Relaxed structures: Sc3Si5 on CdS(000-1)

The contact is strained to fit the semiconductor's face, in one or more orientations, and the learned potential PET-MAD chose the terminations. DFT then relaxed each cell, with the semiconductor's middle held.

A periodic cell with two interfaces (Cd49S58Sc38Si45), relaxed in r2SCAN:
190
Lattice="8.3407 7.2232 0 -10.4259 3.6116 0 -6.0146 -0.6912 39.4032" pbc="T T T"
Cd -2.085 1.204 1.277
Cd -8.341 4.815 1.277
Cd -4.17 4.816 1.277
Cd 0 4.816 1.277
Cd 4.17 4.816 1.277
Cd -2.085 8.427 1.277
Cd 2.085 8.427 1.277
S -10.426 3.612 2.111
S -6.255 3.612 2.111
S -2.085 3.612 2.111
S 2.085 3.612 2.111
S -4.17 7.223 2.111
S 0 7.223 2.111
S 4.17 7.223 2.111
Cd -10.426 3.612 4.666
Cd -6.255 3.612 4.666
Cd -2.085 3.612 4.666
Cd 2.085 3.612 4.666
Cd -4.17 7.223 4.666
Cd 0 7.223 4.666
Cd 4.17 7.223 4.666
S -2.085 1.204 5.5
S -8.341 4.816 5.5
S -4.17 4.816 5.5
S 0 4.816 5.5
S 4.17 4.816 5.5
S -2.085 8.427 5.5
S 2.085 8.427 5.5
Cd -0.018 4.811 8.047
Cd -3.928 4.881 7.95
Cd 2.127 8.359 8.041
Cd -2.068 1.152 8.086
Cd -8.358 4.774 8.052
Cd 4.237 4.803 8.068
Cd -2.065 8.441 8.072
S -6.125 3.606 8.609
S 2.078 3.63 8.767
S -4.138 7.245 8.926
S 0.021 7.191 8.918
S -2.011 3.563 8.993
S 4.186 7.231 9.095
S -10.475 3.573 9.173
Cd -5.21 5.223 10.63
Cd -7.577 3.627 11.107
Cd -7.769 6.417 11.102
Cd 0.435 8.161 11.253
Cd -2.496 4.35 11.421
Cd 4.262 7.665 11.593
Sc -10.639 3.064 11.799
Cd -4 6.434 12.769
S 2.21 7.449 13.143
S -4.525 9.841 13.052
S -3.311 2.494 13.164
S -10.16 4.993 13.167
S -0.634 4.993 13.288
S -7.462 7.457 13.336
S -1.316 8.562 13.268
S -6.683 3.857 13.584
Sc -1.851 1.037 14.745
Sc 0.868 3.38 14.737
Sc -5.323 2.135 14.796
Sc -8.885 3.397 14.843
Sc 3.555 5.811 14.785
Sc 0.148 7.019 14.767
Sc -2.634 4.539 14.87
Sc -6.134 5.917 14.928
Sc -3.248 8.202 14.935
Si -3.658 0.208 16.713
Si -3.269 2.574 16.744
Si -10.254 5.019 16.731
Si 1.068 5.313 16.734
Si -4.01 6.22 16.746
Si 2.266 7.394 16.724
Si -5.266 8.281 16.749
Si -7.3 2.214 16.766
Si -11.432 2.937 16.759
Si -1.042 3.465 16.757
Si -5.103 4.104 16.78
Si -7.881 5.082 16.8
Si -1.637 6.296 16.753
Si -7.497 7.445 16.783
Si -1.204 8.641 16.765
Sc -1.858 1.142 18.689
Sc -5.249 2.048 18.679
Sc 0.981 3.273 18.687
Sc -9.023 3.383 18.69
Sc -2.783 4.577 18.669
Sc 3.487 5.798 18.689
Sc -6.027 5.968 18.692
Sc 0.236 7.175 18.677
Sc -3.188 8.097 18.666
Si -3.685 0.235 20.626
Si -7.294 2.272 20.566
Si -3.286 2.595 20.648
Si -11.378 2.913 20.577
Si -1.058 3.471 20.567
Si -5.142 4.105 20.569
Si -10.245 5.026 20.647
Si -7.856 5.053 20.621
Si 1.13 5.327 20.565
Si -3.99 6.218 20.632
Si -1.608 6.261 20.605
Si -7.455 7.415 20.646
Si -5.224 8.282 20.572
Si -1.192 8.611 20.631
Si 2.272 7.43 20.653
Sc -8.945 3.338 22.53
Sc 0.869 3.421 22.541
Sc -2.68 4.559 22.53
Sc -5.995 5.867 22.536
Sc 0.239 7.071 22.538
Sc -3.291 8.206 22.536
Sc -1.851 1.05 22.571
Sc -5.371 2.193 22.566
Sc 3.582 5.762 22.575
Si -7.496 1.815 24.423
Si -10.951 2.991 24.426
Si -1.223 3.014 24.418
Si -4.696 4.199 24.43
Si 1.547 5.422 24.426
Si -5.365 7.815 24.418
Si -13.329 2.961 24.538
Si -7.098 4.17 24.481
Si -9.797 5.092 24.501
Si -0.825 5.359 24.502
Si -3.543 6.283 24.543
Si -7.608 6.997 24.51
Si -1.383 8.187 24.517
Si -5.629 0.308 24.589
Si -3.463 2.141 24.607
Sc -12.029 4.658 26.337
Sc -6.845 9.165 26.266
Sc -5.601 2.453 26.353
Sc -8.919 3.305 26.435
Sc -5.962 5.787 26.419
Sc -9.666 7.103 26.352
Sc 0.234 7.09 26.447
Sc -2.611 4.504 26.51
Sc -3.384 8.304 26.46
S -1.916 6.625 27.821
S -8.213 5.367 27.862
S -7.469 1.853 27.989
S -11.088 2.997 28
S -1.164 2.955 27.976
S -4.632 4.097 28.009
S 1.616 5.569 28.003
S -5.423 7.799 28.01
Sc -7.578 7.363 28.945
Cd -8.2 2.89 30.214
Cd -12.207 2.978 30.316
Cd -3.999 3.051 30.29
Cd -10.566 6.379 30.325
Cd -1.803 6.51 30.308
Cd 2.24 6.646 30.497
S -3.919 0.566 31.113
S -10.131 4.131 31.344
Cd -5.737 6.419 31.269
S -8.122 7.657 31.32
S -6.138 4.014 31.374
S -1.968 4.19 31.366
S 0.182 7.739 31.359
S -3.774 7.848 31.372
Cd -8.1 0.513 33.903
Cd -3.929 0.513 33.903
Cd -10.185 4.124 33.903
Cd -6.015 4.124 33.903
Cd -1.844 4.124 33.903
Cd -8.1 7.736 33.903
Cd -3.929 7.736 33.903
S -12.27 2.92 34.737
S -8.1 2.92 34.737
S -3.929 2.92 34.737
S -10.185 6.532 34.737
S -6.015 6.532 34.737
S -1.844 6.532 34.737
S 2.326 6.532 34.737
Cd -12.27 2.92 37.292
Cd -8.1 2.92 37.292
Cd -3.929 2.92 37.292
Cd -10.185 6.532 37.292
Cd -6.015 6.532 37.292
Cd -1.844 6.532 37.292
Cd 2.326 6.532 37.292
S -8.1 0.513 38.126
S -14.355 4.124 38.126
S -10.185 4.124 38.126
S -6.015 4.124 38.126
S -1.844 4.124 38.126
S -8.1 7.736 38.126
S -3.929 7.736 38.126
